Relaxed structures: P63/mmc Ti(0001) on P42/nmc ZrO2(001)

5 cells of Ti(0001) on 3 of ZrO2(001), with [1-100] along [110]; the film is strained by +4.1% and +0.2% in the plane and −1.5% along its normal. The learned potential PET-MAD placed the film on the substrate, for up to three pairs of terminations. DFT then relaxed up to 6 Å on each side of the interface, with the rest of the substrate held and the rest of the film rigid, and the same atoms of each slab alone.

The interface (O42Ti25Zr21), relaxed in r2SCAN+rVV10:
88
Lattice="3.5958 3.5958 0 -7.1917 3.5958 0 0 0 43.2" pbc="T T F"
O -5.412 3.603 7.547
O -1.817 3.603 7.547
O 1.779 3.604 7.547
Zr -1.815 1.804 8.495
Zr 1.781 1.804 8.495
Zr -1.815 5.4 8.495
O -3.612 1.808 9.432
O -0.016 1.808 9.432
O -3.612 5.404 9.432
O -5.41 3.605 10.164
O -1.814 3.605 10.164
O 1.781 3.605 10.164
Zr -3.615 3.597 11.134
Zr -0.019 3.597 11.134
Zr 3.577 3.597 11.134
O -0.006 1.799 12.14
O -3.602 5.395 12.14
O -0.006 5.395 12.14
O -5.395 3.596 12.744
O -1.799 3.596 12.744
O 1.796 3.596 12.744
Zr -1.798 1.798 13.754
Zr 1.798 1.798 13.754
Zr -1.798 5.394 13.754
O -3.596 1.798 14.795
O 0 1.798 14.795
O -3.596 5.394 14.795
O -5.394 3.596 15.313
O -1.798 3.596 15.313
O 1.798 3.596 15.313
Zr 0 0 16.355
Zr -3.596 3.596 16.355
Zr 0 3.596 16.355
O -3.596 1.798 17.395
O 0 1.798 17.395
O -3.596 5.394 17.395
O -5.394 3.596 17.914
O -1.798 3.596 17.914
O 1.798 3.596 17.914
Zr -1.798 1.798 18.955
Zr 1.798 1.798 18.955
Zr -1.798 5.394 18.955
O 0.006 1.845 20
O -3.595 5.404 20.033
O -0.008 5.376 19.996
O -5.401 3.609 20.492
O -1.817 3.601 20.478
O 1.819 3.613 20.487
Zr -3.599 3.63 21.525
Zr 0.016 3.598 21.529
Zr -3.608 7.142 21.584
O -0.014 1.769 22.598
O -3.551 1.861 22.58
O -3.653 5.351 22.697
O -5.49 3.53 23.039
O -1.688 3.633 23
O 1.743 3.592 23.071
Zr 1.705 1.725 24.026
Zr -1.829 1.883 24.017
Zr -1.643 5.378 24.092
O 0.168 4.798 25.28
O -0.183 1.895 25.369
O 2.414 2.8 25.652
Ti -3.772 2.963 26.537
Ti -0.89 3.655 26.613
Ti -1.644 0.83 26.712
Ti -3.168 5.84 26.675
Ti 1.215 1.515 26.854
Ti -2.19 2.446 28.887
Ti 0.645 3.137 28.935
Ti -4.237 4.47 28.916
Ti -1.428 5.311 28.885
Ti -0.093 0.122 28.959
Ti 1.243 1.473 31.192
Ti -3.791 2.911 31.192
Ti -0.914 3.631 31.192
Ti 1.963 4.35 31.192
Ti -3.072 5.788 31.192
Ti -0.02 0.222 33.516
Ti -2.177 2.379 33.516
Ti 0.699 3.098 33.516
Ti -4.335 4.537 33.516
Ti -1.458 5.256 33.516
Ti 1.212 1.457 35.652
Ti -3.822 2.896 35.652
Ti -0.945 3.615 35.652
Ti 1.931 4.334 35.652
Ti -3.103 5.772 35.652

The strained slab of P63/mmc Ti(0001) alone (Ti25), relaxed in r2SCAN+rVV10:
25
Lattice="3.5958 3.5958 0 -7.1917 3.5958 0 0 0 22.4" pbc="T T F"
Ti 1.234 1.497 6.764
Ti -3.801 2.933 6.758
Ti -0.922 3.654 6.763
Ti 1.952 4.372 6.754
Ti -3.081 5.813 6.762
Ti -0.037 0.238 8.886
Ti -2.19 2.393 8.884
Ti 0.688 3.115 8.887
Ti -4.347 4.547 8.885
Ti -1.472 5.272 8.887
Ti 1.241 1.504 11.202
Ti -3.793 2.942 11.202
Ti -0.916 3.661 11.202
Ti 1.961 4.38 11.202
Ti -3.074 5.819 11.202
Ti -0.022 0.252 13.526
Ti -2.179 2.41 13.526
Ti 0.697 3.129 13.526
Ti -4.337 4.567 13.526
Ti -1.46 5.286 13.526
Ti 1.21 1.488 15.662
Ti -3.824 2.926 15.662
Ti -0.947 3.645 15.662
Ti 1.929 4.365 15.662
Ti -3.105 5.803 15.662
